Relaxed point defects in SrPO4H (P-1)

Each is one defect in a periodic cell, named by the atoms that it adds and removes. Nearby atoms may have rearranged, and its site needn't be the most stable one. Unless it was free, the lattice is the bulk crystal's, which may come from another functional.

One interstitial H atom (H13O48P12Sr12, charge +1), loosely relaxed in r2SCAN:
85
Lattice="7.1322 -6.7618 0.0049 -2.0733 -7.3446 6.9312 -5.579 -6.2592 -6.945" pbc="T T T"
H -5.529 -6.232 -6.89
O 2.041 -12.64 -5.889
P -3.845 -6.674 -5.419
O 0.816 -9.799 -5.289
Sr -4.029 -10.056 -5.173
P -0.383 -8.915 -4.969
O -2.87 -5.536 -4.915
Sr -0.183 -12.072 -4.739
O -1.497 -9.736 -4.295
O -4.143 -7.62 -4.273
O -0.01 -7.682 -4.184
O -0.224 -14.488 -4.118
H -2.474 -5.591 -3.953
H -2.533 -12.412 -3.867
H -3.371 -7.419 -2.982
O 1.514 -12.075 -2.862
O -1.63 -5.508 -2.792
O -1.787 -12.224 -2.659
O 2.96 -10.013 -2.592
O -4.362 -10.05 -2.54
Sr 1.326 -14.457 -2.052
Sr 1.526 -7.689 -2.089
O -3.277 -14.163 -2.041
P 1.858 -10.893 -1.979
O -3.157 -7.354 -1.991
P -5.487 -10.909 -1.94
Sr -2.024 -16.545 -1.762
Sr -1.675 -3.123 -1.687
O 0.439 -16.815 -1.577
O 0.647 -10.06 -1.585
Sr -1.846 -9.816 -1.629
P -1.89 -6.443 -1.598
P -2.087 -13.221 -1.524
O -0.803 -7.425 -1.281
O -0.971 -14.167 -1.193
O 2.401 -11.44 -0.571
H -4.059 -11.884 -0.481
H 3.331 -11.846 -0.543
O -4.981 -11.448 -0.514
H 3.446 -4.968 -0.479
O 2.542 -4.511 -0.508
O -2.329 -5.563 -0.426
O -2.622 -12.417 -0.341
O 4.877 -5.552 -0.327
O -5.332 -14.767 0.335
O 1.861 -14.754 0.437
O 2.147 -7.925 0.364
O -2.999 -15.818 0.519
H -3.901 -15.361 0.487
O 4.508 -8.892 0.526
H -3.806 -8.475 0.546
H 3.589 -8.453 0.495
O -2.878 -8.889 0.57
O 0.5 -6.164 1.206
O 0.333 -12.894 1.293
P 1.611 -7.114 1.542
P 1.424 -13.872 1.608
Sr 1.38 -10.512 1.644
O -1.116 -10.267 1.577
O -0.905 -3.512 1.601
Sr 1.211 -17.178 1.692
O 2.684 -12.962 2.007
P -2.326 -9.433 1.975
P 5.017 -9.419 1.955
Sr -1.988 -12.634 2.11
O 2.802 -6.172 2.06
Sr -1.798 -5.867 2.063
O -3.425 -10.314 2.593
O 3.894 -10.278 2.557
O 1.309 -8.106 2.679
O 1.158 -14.812 2.798
O -1.981 -8.251 2.857
H 2.916 -12.906 3.003
H 2.056 -7.924 3.886
H 1.983 -14.724 3.963
O -0.249 -5.834 4.127
O -0.46 -12.649 4.2
O 3.666 -12.719 4.277
O 1.026 -10.594 4.303
Sr -0.304 -8.257 4.749
O 2.368 -14.78 4.934
P -0.083 -11.415 4.983
O -1.285 -10.535 5.307
P 3.383 -13.669 5.432
O -2.516 -7.706 5.888

One interstitial H atom (H13O48P12Sr12, charge -1), loosely relaxed in r2SCAN:
85
Lattice="7.1322 -6.7618 0.0049 -2.0733 -7.3446 6.9312 -5.579 -6.2592 -6.945" pbc="T T T"
O 2.165 -12.539 -5.622
O 0.786 -9.821 -5.325
P -3.845 -6.725 -5.33
Sr -4.093 -10.177 -5.057
P -0.421 -8.955 -4.972
Sr -0.13 -12.167 -4.858
O -2.622 -5.764 -4.927
O -1.51 -9.785 -4.275
O -0.197 -14.559 -4.217
O -4.115 -7.688 -4.163
O -0.041 -7.721 -4.185
H -2.47 -12.52 -3.922
H -2.328 -5.727 -3.932
H -3.398 -7.455 -2.966
O -1.785 -12.332 -2.774
O 1.411 -12.153 -2.773
O -1.57 -5.504 -2.744
O 2.907 -10.112 -2.636
O -4.361 -10.107 -2.34
Sr 1.329 -14.568 -2.093
Sr 1.473 -7.711 -2.093
O -3.341 -14.147 -1.971
P -5.603 -11.003 -2.026
P 1.805 -10.942 -1.961
O -3.148 -7.351 -1.962
O 4.128 -7.375 -2
O 0.331 -16.809 -1.871
Sr -1.64 -3.04 -1.694
P -2.043 -13.283 -1.582
O 0.612 -10.074 -1.583
P -1.892 -6.45 -1.576
Sr -1.911 -9.937 -1.514
O -0.982 -14.329 -1.37
O -0.814 -7.441 -1.253
O -5.493 -11.833 -0.749
H 3.312 -11.831 -0.534
O 2.38 -11.428 -0.541
H 3.379 -4.97 -0.48
O 2.48 -4.499 -0.508
O -2.316 -12.421 -0.382
O 4.824 -5.559 -0.376
O -2.348 -5.547 -0.43
H -3.979 -10.998 -0.009
O -5.442 -14.933 0.441
O 1.882 -14.826 0.402
H -3.674 -10.444 0.405
O 2.086 -8.094 0.379
O -3.059 -15.849 0.529
H -3.997 -15.449 0.519
O 4.431 -8.98 0.485
H 3.489 -8.574 0.476
H -3.735 -8.359 0.65
O -2.742 -8.556 0.76
O 0.496 -6.277 1.117
O 0.301 -12.991 1.233
O -1.131 -10.253 1.543
P 1.592 -7.21 1.536
O -0.938 -3.59 1.486
Sr 1.18 -17.455 1.595
P 1.389 -13.971 1.574
Sr 1.37 -10.561 1.691
P 5.001 -9.496 1.89
O 2.62 -13.059 2.033
O 2.796 -6.26 1.993
Sr -1.838 -5.975 1.973
Sr -2.007 -12.646 2.061
P -2.235 -9.343 2.077
O 3.889 -10.345 2.531
O 1.065 -14.94 2.721
O -3.39 -10.174 2.656
O 1.305 -8.15 2.714
O -1.76 -8.262 3.005
H 2.91 -13.014 3.051
O -0.198 -5.711 3.749
H 1.787 -14.758 3.918
H 1.981 -7.943 3.965
O 3.601 -12.838 4.236
O -0.496 -12.648 4.188
O 1.089 -10.686 4.277
P -0.086 -11.403 4.954
Sr -0.398 -7.946 5.044
O -1.246 -10.467 5.223
Sr 3.501 -10.375 5.174
P 3.257 -13.775 5.407
O 4.354 -14.723 5.79

O in place of one Sr atom (H12O49P12Sr11, charge +2, atomic moments summing to 1.8 μB), loosely relaxed in r2SCAN:
84
Lattice="7.1322 -6.7618 0.0049 -2.0733 -7.3446 6.9312 -5.579 -6.2592 -6.945" pbc="T T T"
O -3.553 -7.538 -6.366
O 0.671 -9.783 -5.472
O 2.158 -12.419 -5.405
Sr -4.063 -10.051 -5.181
P -3.815 -6.584 -5.207
P -0.557 -8.976 -5.076
Sr -0.192 -12.15 -4.9
O -0.287 -7.657 -4.417
O -1.542 -9.861 -4.285
O -0.197 -14.524 -4.15
H -2.28 -5.462 -4.083
H -2.541 -12.523 -3.901
O -3.912 -7.436 -3.901
H -2.982 -7.455 -3.078
O -1.46 -5.198 -2.845
O -1.792 -12.386 -2.748
O 1.241 -12 -2.678
O 2.99 -10.197 -2.738
O -4.374 -10.066 -2.507
O -2.241 -7.498 -2.164
Sr 1.254 -14.509 -2.072
O 0.981 -6.687 -2.076
P -5.516 -10.941 -1.963
O -3.396 -14.199 -1.949
P 1.896 -10.831 -1.921
Sr -1.728 -2.832 -1.85
Sr -1.859 -10 -1.667
P -1.594 -6.179 -1.715
O 0.424 -16.845 -1.56
P -2.139 -13.293 -1.556
O 0.692 -10.001 -1.492
O -1.064 -14.267 -1.167
O -0.063 -6.486 -1.152
H 3.427 -11.782 -0.571
O -5.043 -11.58 -0.571
O 2.513 -11.363 -0.557
H -4.092 -11.934 -0.523
O -2.227 -5.593 -0.486
H 3.638 -5.246 -0.451
O 2.42 -4.73 -0.458
O -2.6 -12.347 -0.445
O 4.688 -5.581 -0.392
O 1.944 -14.703 0.317
O -3.332 -16.032 0.432
H -4.176 -15.484 0.48
O 4.464 -8.959 0.528
O -2.734 -8.728 0.512
H 3.531 -8.565 0.492
H -3.687 -8.381 0.462
O 2.022 -8.135 0.482
O 0.359 -12.866 1.134
O 0.39 -6.327 1.26
P 1.422 -13.873 1.495
O -1.133 -10.288 1.516
Sr 1.093 -17.206 1.596
P 1.548 -7.249 1.61
O -0.95 -3.591 1.633
Sr 1.354 -10.547 1.66
O -4.619 -12.984 1.891
Sr -1.962 -12.685 1.917
P -2.318 -9.416 1.91
O 2.654 -12.968 1.984
P 4.989 -9.467 1.959
O 2.703 -6.257 2.044
Sr -1.911 -5.917 2.089
O -3.498 -10.251 2.404
O 1.048 -14.826 2.623
O 3.855 -10.279 2.603
O 1.195 -8.155 2.794
O -1.956 -8.32 2.896
H 2.846 -12.923 2.997
H 1.565 -14.677 3.883
H 1.901 -7.974 3.992
O -0.29 -5.816 4.041
O -0.653 -12.788 4.223
O 3.561 -12.739 4.257
O 0.916 -10.879 4.282
O 2.047 -14.706 4.841
Sr -0.516 -8.151 4.986
P -0.149 -11.489 5.165
Sr 3.509 -10.371 5.238
P 3.181 -13.756 5.33
O -1.346 -10.596 5.364
O 4.313 -14.618 5.808

O in place of one Sr atom (H12O49P12Sr11, charge -2), loosely relaxed in r2SCAN:
84
Lattice="7.1322 -6.7618 0.0049 -2.0733 -7.3446 6.9312 -5.579 -6.2592 -6.945" pbc="T T T"
O 2.086 -12.619 -5.793
P -3.882 -6.675 -5.416
P -0.625 -8.742 -5.068
Sr 0.071 -11.949 -4.726
O -1.611 -9.645 -4.335
O -4.126 -7.663 -4.256
O -0.187 -7.549 -4.279
O -0.21 -14.415 -4.175
O 1.256 -9.865 -4.225
H -2.463 -12.426 -3.985
H -2.441 -5.664 -4.04
H -3.348 -7.481 -3.034
O -1.725 -12.26 -2.72
O -1.596 -5.503 -2.719
O 1.546 -12.181 -2.595
O -4.327 -10.141 -2.546
Sr 1.533 -7.948 -2.372
O 2.979 -10.087 -2.205
Sr 1.354 -14.557 -2.078
O -3.325 -14.115 -2.071
P -5.495 -10.999 -2.023
O -3.085 -7.442 -2.037
O 0.428 -16.874 -1.766
Sr -1.717 -3.054 -1.764
Sr -2.03 -16.617 -1.687
P 1.892 -11.013 -1.7
P -2.073 -13.237 -1.585
P -1.839 -6.522 -1.607
Sr -1.819 -9.905 -1.512
O -0.736 -7.518 -1.351
O -1.004 -14.246 -1.262
O 0.665 -10.218 -1.247
O -5.09 -11.645 -0.64
H -4.139 -11.916 -0.531
H 3.518 -5.073 -0.491
O 2.637 -4.556 -0.525
O -2.547 -12.393 -0.403
H 3.385 -12.024 -0.373
O -2.289 -5.747 -0.369
O 2.46 -11.614 -0.326
O 4.942 -5.647 -0.312
O -5.469 -14.892 0.316
O 1.952 -14.516 0.342
O 2.112 -7.893 0.289
O -3.24 -15.727 0.443
H -4.289 -15.29 0.387
O 4.437 -8.931 0.523
H 3.537 -8.453 0.462
O -3.048 -8.992 0.575
H -3.973 -8.498 0.571
O 0.497 -6.123 1.163
O 0.29 -12.833 1.279
O -1.094 -10.206 1.322
O -1.432 -16.907 1.364
P 1.612 -7.08 1.476
P 1.425 -13.784 1.563
Sr 1.347 -10.453 1.603
O -0.946 -3.486 1.613
Sr 1.518 -3.78 1.698
O -4.688 -13.154 1.906
P -2.272 -9.413 1.895
P 4.989 -9.367 1.959
O 2.818 -6.137 1.974
O 2.633 -12.826 2.057
Sr -2.027 -12.549 2.097
Sr -1.84 -5.81 2.073
O 3.883 -10.203 2.627
O 1.325 -8.064 2.628
O 1.169 -14.747 2.706
O -1.827 -8.179 2.654
O -3.124 -10.332 2.752
H 2.871 -12.849 3.056
H 1.823 -14.638 3.852
H 2.006 -7.879 3.855
O -0.244 -5.88 3.973
O -0.461 -12.712 4.216
O 3.652 -12.748 4.295
O 0.98 -10.617 4.265
Sr -0.413 -8.229 4.799
O 2.1 -14.658 4.898
P -0.074 -11.48 4.995
P 3.326 -13.783 5.393
O -1.262 -10.618 5.394
O -2.705 -8.021 5.611

O in place of one Sr atom (H12O49P12Sr11, charge -4), loosely relaxed in r2SCAN:
84
Lattice="7.1322 -6.7618 0.0049 -2.0733 -7.3446 6.9312 -5.579 -6.2592 -6.945" pbc="T T T"
O -3.626 -7.559 -6.546
O 2.09 -12.424 -5.693
P -0.552 -8.712 -5.36
P -3.943 -6.596 -5.383
Sr -0.009 -11.815 -4.754
O -1.702 -9.451 -4.654
O 0.056 -7.612 -4.522
O -0.424 -14.345 -4.322
H -2.312 -5.679 -4.161
O -4.186 -7.502 -4.146
H -2.522 -12.299 -4.015
O 0.508 -9.859 -3.073
H -3.458 -7.344 -3.09
O -1.475 -5.51 -2.953
O -1.741 -12.139 -2.808
O 1.439 -12.08 -2.734
O -4.233 -10.212 -2.701
Sr 1.601 -7.721 -2.3
O -3.395 -13.904 -2.133
P -5.496 -10.859 -2.115
P 1.357 -10.705 -2.077
O -3.008 -7.313 -2.066
O 4.221 -7.521 -1.996
O 2.722 -10.019 -1.929
O 0.568 -16.58 -1.822
Sr -1.713 -9.76 -1.836
P -1.721 -6.436 -1.754
Sr -1.816 -3.148 -1.77
P -2.123 -13.079 -1.657
Sr -1.933 -16.495 -1.632
Sr 1.43 -14.113 -1.579
O -0.65 -7.462 -1.494
O -1.061 -14.094 -1.329
O 0.492 -10.619 -0.798
O -5.107 -11.546 -0.734
H -4.144 -11.753 -0.601
O -1.949 -5.513 -0.57
O -2.546 -12.207 -0.479
H 3.433 -12.179 -0.464
O 2.566 -4.58 -0.53
H 3.411 -5.143 -0.439
O 2.531 -12.286 -0.153
O 4.739 -5.925 -0.134
O 2.116 -7.741 0.23
O -3.258 -15.35 0.268
H -4.247 -15.126 0.333
H 3.433 -8.511 0.422
O 4.224 -9.151 0.505
O 2.225 -14.966 0.551
O -2.61 -9.068 0.577
H -3.604 -8.714 0.59
O -1.646 -17.001 0.903
O 0.433 -13.283 1.214
O 0.404 -6.138 1.183
Sr 1.555 -10.79 1.426
P 1.588 -7.02 1.457
P 1.632 -14.091 1.645
O -0.987 -3.439 1.567
Sr 1.459 -3.654 1.651
O -4.664 -13.158 1.801
O -0.848 -10.314 1.797
P 4.905 -9.393 1.94
Sr -1.951 -5.846 1.905
Sr -1.899 -12.605 1.951
P -2.086 -9.47 2.035
O 2.709 -5.992 1.963
O 2.678 -13.209 2.351
O 1.405 -8.058 2.58
O 1.162 -15.138 2.736
O -3.153 -10.3 2.724
O 3.926 -10.323 2.696
O -1.78 -8.176 2.775
H 1.777 -15.075 3.547
H 3.078 -12.995 3.638
H 1.969 -7.793 3.755
O -0.461 -5.728 3.959
O -0.297 -12.599 4.081
O 1.118 -10.512 4.407
O 3.549 -12.792 4.564
Sr -0.417 -8.133 4.857
P 0 -11.399 4.959
O -1.24 -10.583 5.292
P 3.217 -13.984 5.584
O -2.695 -8.075 5.796

O in place of one Sr atom (H12O49P12Sr11, charge +1, atomic moments summing to 0.9 μB), loosely relaxed in r2SCAN:
84
Lattice="7.1322 -6.7618 0.0049 -2.0733 -7.3446 6.9312 -5.579 -6.2592 -6.945" pbc="T T T"
O -3.543 -7.533 -6.404
O 2.154 -12.427 -5.456
O 0.667 -9.788 -5.497
P -3.82 -6.588 -5.241
P -0.572 -8.991 -5.104
Sr -0.175 -12.144 -4.869
O -0.331 -7.658 -4.481
O -1.536 -9.881 -4.289
O -0.197 -14.526 -4.14
H -2.297 -5.466 -4.1
H -2.515 -12.54 -3.897
O -3.916 -7.447 -3.944
H -2.971 -7.46 -3.092
O -1.498 -5.197 -2.863
O -1.774 -12.383 -2.72
O 1.265 -12.024 -2.675
O 2.955 -10.178 -2.716
O -4.383 -10.075 -2.531
O -2.251 -7.506 -2.189
Sr 1.275 -14.487 -2.086
O 0.982 -6.667 -2.117
O -3.378 -14.195 -1.927
P -5.52 -10.924 -1.936
P 1.855 -10.837 -1.912
Sr -1.759 -2.855 -1.824
Sr -1.826 -9.999 -1.678
P -1.592 -6.186 -1.732
O 0.429 -16.812 -1.539
P -2.127 -13.291 -1.533
O 0.684 -9.988 -1.451
O 0.719 -3.264 -1.542
O -0.082 -6.463 -1.176
O -1.05 -14.263 -1.142
H 3.402 -11.802 -0.58
H -4.079 -11.888 -0.493
O -5.015 -11.502 -0.529
O 2.5 -11.366 -0.548
O -2.237 -5.611 -0.5
H 3.644 -5.267 -0.456
O 2.434 -4.751 -0.48
O -2.589 -12.339 -0.426
O 4.695 -5.614 -0.383
O 1.957 -14.67 0.301
O -3.367 -16.104 0.399
H -4.185 -15.52 0.443
H -3.687 -8.386 0.449
O 4.442 -8.947 0.541
O -2.741 -8.751 0.499
H 3.494 -8.564 0.522
O 2.007 -8.162 0.535
O 0.369 -12.849 1.145
O 0.429 -6.278 1.334
P 1.439 -13.853 1.488
O -1.14 -10.291 1.534
Sr 1.079 -17.212 1.633
Sr 1.352 -10.508 1.636
P 1.541 -7.239 1.643
O -0.948 -3.576 1.617
Sr 1.523 -3.839 1.746
O -4.635 -12.974 1.871
Sr -1.962 -12.695 1.932
P -2.327 -9.415 1.911
O 2.674 -12.957 1.981
P 4.988 -9.46 1.959
O 2.754 -6.288 2.051
Sr -1.87 -5.916 2.081
O -3.508 -10.241 2.419
O 1.068 -14.818 2.609
O 3.868 -10.287 2.61
O 1.212 -8.149 2.845
O -1.964 -8.303 2.878
H 2.862 -12.912 2.993
H 1.574 -14.679 3.87
H 1.9 -7.971 4.002
O -0.328 -5.829 4.126
O -0.664 -12.751 4.194
O 3.559 -12.737 4.268
O 0.904 -10.84 4.29
O 2.052 -14.714 4.831
Sr -0.504 -8.187 4.955
P -0.153 -11.493 5.157
Sr 3.517 -10.363 5.235
P 3.188 -13.771 5.329
O 4.32 -14.644 5.785

O in place of one Sr atom (H12O49P12Sr11, charge -1, atomic moments summing to 0.8 μB), loosely relaxed in r2SCAN:
84
Lattice="7.1322 -6.7618 0.0049 -2.0733 -7.3446 6.9312 -5.579 -6.2592 -6.945" pbc="T T T"
O 2.066 -12.68 -5.76
P -3.852 -6.659 -5.396
P -0.532 -8.793 -5.076
Sr -0.051 -12.142 -4.792
O 1.758 -9.809 -4.639
O -1.347 -9.845 -4.352
O -4.017 -7.726 -4.305
O -0.039 -7.674 -4.227
O -0.193 -14.49 -4.11
H -2.466 -5.594 -4.007
H -2.485 -12.458 -3.919
H -3.344 -7.493 -3.025
O 1.521 -12.066 -2.797
O -1.767 -12.279 -2.708
O -1.613 -5.505 -2.729
O -4.296 -10.109 -2.524
O 2.982 -10.029 -2.219
Sr 1.529 -7.806 -2.144
Sr 1.346 -14.475 -2.019
O -3.328 -14.153 -2.033
P -5.492 -10.954 -2.041
O -3.15 -7.395 -2.022
O 4.143 -7.239 -1.983
O 0.432 -16.823 -1.804
P 1.856 -10.958 -1.813
Sr -1.691 -3.028 -1.751
Sr -2.029 -16.596 -1.741
P -2.099 -13.242 -1.552
P -1.898 -6.485 -1.591
Sr -1.85 -9.91 -1.453
O 0.62 -10.159 -1.406
O -0.808 -7.483 -1.298
O -1.009 -14.223 -1.223
O -5.134 -11.636 -0.66
H -4.188 -11.908 -0.525
H 3.523 -5.005 -0.483
O 2.622 -4.537 -0.496
O -2.583 -12.389 -0.386
H 3.279 -12.004 -0.443
O 2.323 -11.663 -0.448
O -2.365 -5.671 -0.385
O 4.986 -5.551 -0.325
O -5.383 -14.776 0.263
H -4.412 -15.155 0.358
O 1.872 -14.593 0.389
O 2.11 -7.988 0.358
O -3.152 -15.774 0.491
O 4.495 -8.87 0.546
H 3.557 -8.472 0.498
O -3.086 -9.008 0.597
H -4.026 -8.552 0.612
O 0.504 -6.181 1.159
O -1.208 -16.941 1.292
O 0.254 -12.867 1.294
O -1.108 -10.222 1.284
P 1.599 -7.141 1.521
P 1.375 -13.826 1.6
Sr 1.345 -10.509 1.62
O -0.926 -3.516 1.594
Sr 1.508 -3.871 1.759
O -4.706 -13.095 1.935
P -2.279 -9.439 1.895
O 2.601 -12.874 2.047
P 5.011 -9.408 1.961
O 2.813 -6.21 2.013
Sr -1.858 -5.839 2.044
Sr -2.038 -12.589 2.104
O 3.879 -10.245 2.571
O -1.83 -8.208 2.653
O 1.288 -8.107 2.676
O 1.107 -14.758 2.774
O -3.111 -10.361 2.768
H 2.868 -12.863 3.04
H 1.779 -14.614 3.894
H 1.999 -7.923 3.899
O -0.221 -5.813 3.921
O -0.516 -12.663 4.253
O 3.654 -12.733 4.262
O 0.99 -10.617 4.283
Sr -0.43 -8.177 4.757
P -0.085 -11.437 5.023
P 3.329 -13.733 5.388
O -1.247 -10.546 5.432
O -2.708 -7.974 5.618

O in place of one Sr atom (H12O49P12Sr11, charge -3, atomic moments summing to 0.9 μB), loosely relaxed in r2SCAN:
84
Lattice="7.1322 -6.7618 0.0049 -2.0733 -7.3446 6.9312 -5.579 -6.2592 -6.945" pbc="T T T"
O 2.082 -12.46 -5.727
P -3.944 -6.625 -5.418
P -0.541 -8.75 -5.24
Sr 0.031 -11.871 -4.693
O -1.685 -9.497 -4.53
O 0.042 -7.65 -4.382
O -0.252 -14.374 -4.216
O -4.198 -7.583 -4.234
H -2.46 -5.632 -4.1
H -2.498 -12.371 -3.989
H -3.362 -7.403 -3.042
O 0.557 -10.03 -2.863
O -1.53 -5.504 -2.778
O -1.738 -12.237 -2.749
O -4.311 -10.145 -2.651
O 1.546 -12.215 -2.637
Sr 1.588 -7.826 -2.309
Sr 1.365 -14.515 -2.068
O -3.349 -14.058 -2.098
P -5.468 -10.977 -2.064
O 2.892 -10.01 -2.13
O -3.04 -7.41 -2.061
O 0.459 -16.847 -1.807
P 1.695 -10.928 -1.817
Sr -1.771 -9.823 -1.789
Sr -1.766 -3.112 -1.741
P -2.08 -13.21 -1.61
P -1.792 -6.486 -1.637
Sr -1.98 -16.66 -1.533
O -0.7 -7.488 -1.377
O -1.013 -14.227 -1.313
O 0.544 -10.392 -0.852
O -5.03 -11.56 -0.666
H -4.083 -11.858 -0.565
H 3.3 -11.983 -0.524
H 3.545 -5.143 -0.486
O 2.689 -4.559 -0.536
O -2.529 -12.368 -0.423
O 2.384 -11.649 -0.417
O -2.21 -5.678 -0.417
O 4.859 -5.812 -0.285
O 2.146 -7.775 0.239
O -5.616 -14.859 0.32
O 2.06 -14.604 0.329
O -3.215 -15.419 0.368
H -4.199 -15.138 0.377
O -2.876 -9.11 0.545
O 4.371 -8.985 0.53
H -3.788 -8.632 0.53
H 3.512 -8.435 0.452
O -1.603 -17.039 1.08
O 0.475 -6.094 1.156
O 0.333 -12.974 1.259
P 1.49 -13.894 1.541
P 1.614 -7.03 1.452
Sr 1.425 -10.555 1.621
O -1.005 -10.281 1.626
Sr 1.509 -3.677 1.603
O -0.957 -3.461 1.608
O -4.684 -13.169 1.865
P -2.239 -9.463 1.972
P 4.965 -9.361 1.967
O 2.784 -6.061 1.974
O 2.665 -12.917 2.085
Sr -1.999 -12.615 2.052
Sr -1.844 -5.798 2.055
O 1.355 -8.06 2.566
O 1.23 -14.886 2.671
O 3.905 -10.221 2.676
O -1.888 -8.169 2.684
O -3.204 -10.326 2.762
H 2.9 -12.927 3.096
H 1.876 -14.79 3.767
H 2.022 -7.859 3.827
O -0.257 -5.89 3.987
O -0.372 -12.677 4.174
O 3.623 -12.782 4.348
O 1.017 -10.557 4.307
O 2.151 -14.776 4.842
Sr -0.404 -8.254 4.78
P -0.025 -11.459 4.995
P 3.313 -13.868 5.405
O -1.242 -10.643 5.408
O -2.679 -8.059 5.644

O in place of one H atom (H11O49P12Sr12, charge +1), loosely relaxed in r2SCAN:
84
Lattice="7.1322 -6.7618 0.0049 -2.0733 -7.3446 6.9312 -5.579 -6.2592 -6.945" pbc="T T T"
O 2.229 -12.34 -5.711
P -3.828 -6.577 -5.416
O 0.754 -9.748 -5.25
Sr -0.097 -12.148 -4.895
P -0.467 -8.909 -4.905
O -1.583 -9.779 -4.312
O -4.167 -7.541 -4.254
O -0.144 -14.545 -4.181
H -2.493 -12.477 -3.965
O -0.145 -7.712 -4.03
H -2.431 -5.564 -3.976
H -3.423 -7.516 -3.213
O 1.48 -12.093 -2.787
O 2.931 -9.989 -2.758
O -1.713 -12.312 -2.744
O -4.408 -10.079 -2.615
O -1.75 -5.372 -2.602
O -2.963 -7.582 -2.205
Sr 1.332 -14.518 -2.086
P 1.84 -10.814 -2.103
O -3.296 -14.165 -2.005
Sr 1.498 -7.576 -2.045
P -5.484 -10.939 -1.933
Sr -1.687 -2.892 -1.778
Sr -2.04 -16.613 -1.66
Sr -1.868 -9.941 -1.686
P -1.956 -6.535 -1.667
P -2.049 -13.263 -1.586
O 0.677 -9.97 -1.637
O 0.463 -16.854 -1.477
O -0.97 -14.246 -1.23
O -0.782 -7.216 -1.081
O 2.963 -12.59 -0.583
O -4.876 -11.467 -0.55
O 2.519 -11.228 -0.592
O 2.479 -4.694 -0.567
H -3.951 -11.894 -0.541
H 3.434 -5.05 -0.529
O -2.51 -12.374 -0.427
O 4.893 -5.5 -0.376
O -2.724 -5.879 -0.34
O -5.433 -14.794 0.36
O 1.876 -14.847 0.431
O 2.002 -8.008 0.396
H -3.969 -15.308 0.543
O -2.849 -8.946 0.512
O 4.404 -8.91 0.53
H -3.785 -8.553 0.511
H 3.475 -8.502 0.526
O -3.044 -15.72 0.596
O 0.369 -12.913 1.142
O 0.469 -6.153 1.284
O -1.105 -10.333 1.54
O -1 -3.601 1.482
Sr 1.158 -17.236 1.559
P 1.41 -13.916 1.558
P 1.555 -7.147 1.577
Sr 1.49 -3.772 1.671
Sr 1.366 -10.525 1.773
P -2.313 -9.491 1.925
P 4.984 -9.46 1.923
O -4.626 -13.06 1.969
O 2.648 -13.021 2.031
Sr -1.976 -12.698 2.011
O 2.818 -6.249 1.987
Sr -1.824 -5.914 2.173
O -3.431 -10.357 2.529
O 3.876 -10.28 2.604
O 1.025 -14.826 2.734
O 1.257 -8.108 2.74
O -1.971 -8.317 2.817
H 2.901 -12.977 3.036
H 1.779 -14.643 3.91
H 1.997 -7.935 3.937
O -0.511 -12.586 4.067
O 3.649 -12.749 4.237
O -0.313 -5.866 4.172
O 1.007 -10.585 4.381
O 2.084 -14.624 4.919
Sr -0.407 -8.241 4.871
P -0.125 -11.438 4.974
P 3.312 -13.705 5.389
O -1.311 -10.576 5.38
O -2.736 -7.921 5.736

O in place of one H atom (H11O49P12Sr12, charge -1), loosely relaxed in r2SCAN:
84
Lattice="7.1322 -6.7618 0.0049 -2.0733 -7.3446 6.9312 -5.579 -6.2592 -6.945" pbc="T T T"
O 2.17 -12.507 -5.731
P -3.733 -6.595 -5.461
O 0.787 -9.786 -5.39
P -0.433 -8.962 -4.997
Sr -0.091 -12.137 -4.915
O -1.512 -9.856 -4.371
O -0.144 -14.505 -4.169
O -3.964 -7.512 -4.204
O -0.091 -7.78 -4.122
H -2.511 -12.423 -3.965
H -3.236 -7.4 -3.171
O -1.749 -12.321 -2.769
O 1.493 -12.042 -2.811
O -1.659 -4.989 -2.798
O -4.393 -10.093 -2.698
O 2.835 -9.913 -2.546
Sr 1.398 -14.443 -2.158
O -3.32 -14.176 -2.054
Sr 1.375 -7.654 -2.074
O -2.881 -7.558 -2.108
P -5.505 -10.904 -2.019
O -0.829 -5.96 -2.046
P 1.83 -10.878 -1.905
O 0.425 -16.783 -1.736
Sr -2.064 -16.583 -1.734
P -2.078 -13.263 -1.599
Sr -1.907 -10.016 -1.627
Sr -1.718 -2.911 -1.647
O 0.606 -10.117 -1.417
O -0.986 -14.242 -1.282
P -1.824 -6.854 -1.206
O -0.876 -7.897 -0.699
O -4.975 -11.328 -0.57
H 3.446 -4.995 -0.551
O 2.537 -4.534 -0.59
O -2.567 -12.386 -0.453
H 3.307 -11.997 -0.512
H -4.111 -11.845 -0.52
O 2.465 -11.413 -0.54
O 4.869 -5.546 -0.409
O -2.552 -5.975 -0.216
O -5.522 -14.977 0.341
O 1.833 -14.6 0.291
O 2.006 -7.893 0.346
O -3.078 -15.778 0.528
H -4.03 -15.4 0.494
O -3.099 -9.035 0.5
O 4.369 -8.759 0.547
H -3.98 -8.508 0.483
H 3.417 -8.379 0.523
O 0.151 -12.919 1.194
O 0.445 -6.063 1.231
O -1.016 -3.493 1.406
P 1.287 -13.848 1.503
O -1.31 -10.342 1.549
P 1.525 -7.062 1.538
Sr 1.184 -10.494 1.562
Sr 1.53 -3.668 1.632
O -4.624 -13.018 1.653
Sr 1.209 -17.497 1.835
P -2.462 -9.414 1.915
P 4.962 -9.38 1.895
O 2.471 -12.865 1.991
O 2.778 -6.173 1.981
Sr -2.223 -12.686 2.148
Sr -1.884 -5.806 2.158
O 1.054 -14.869 2.627
O 3.862 -10.223 2.552
O -3.568 -10.138 2.681
O -1.979 -8.189 2.66
O 1.214 -8.052 2.67
H 2.738 -12.857 2.971
H 1.74 -14.664 3.827
H 1.972 -7.92 3.891
O -0.343 -12.642 4.061
O -0.284 -5.888 4.149
O 3.591 -12.706 4.198
O 1.011 -10.526 4.267
O 2.028 -14.602 4.848
Sr -0.446 -8.26 4.813
P -0.073 -11.42 4.896
O -1.304 -10.59 5.227
P 3.263 -13.707 5.314
O -2.755 -7.908 5.612
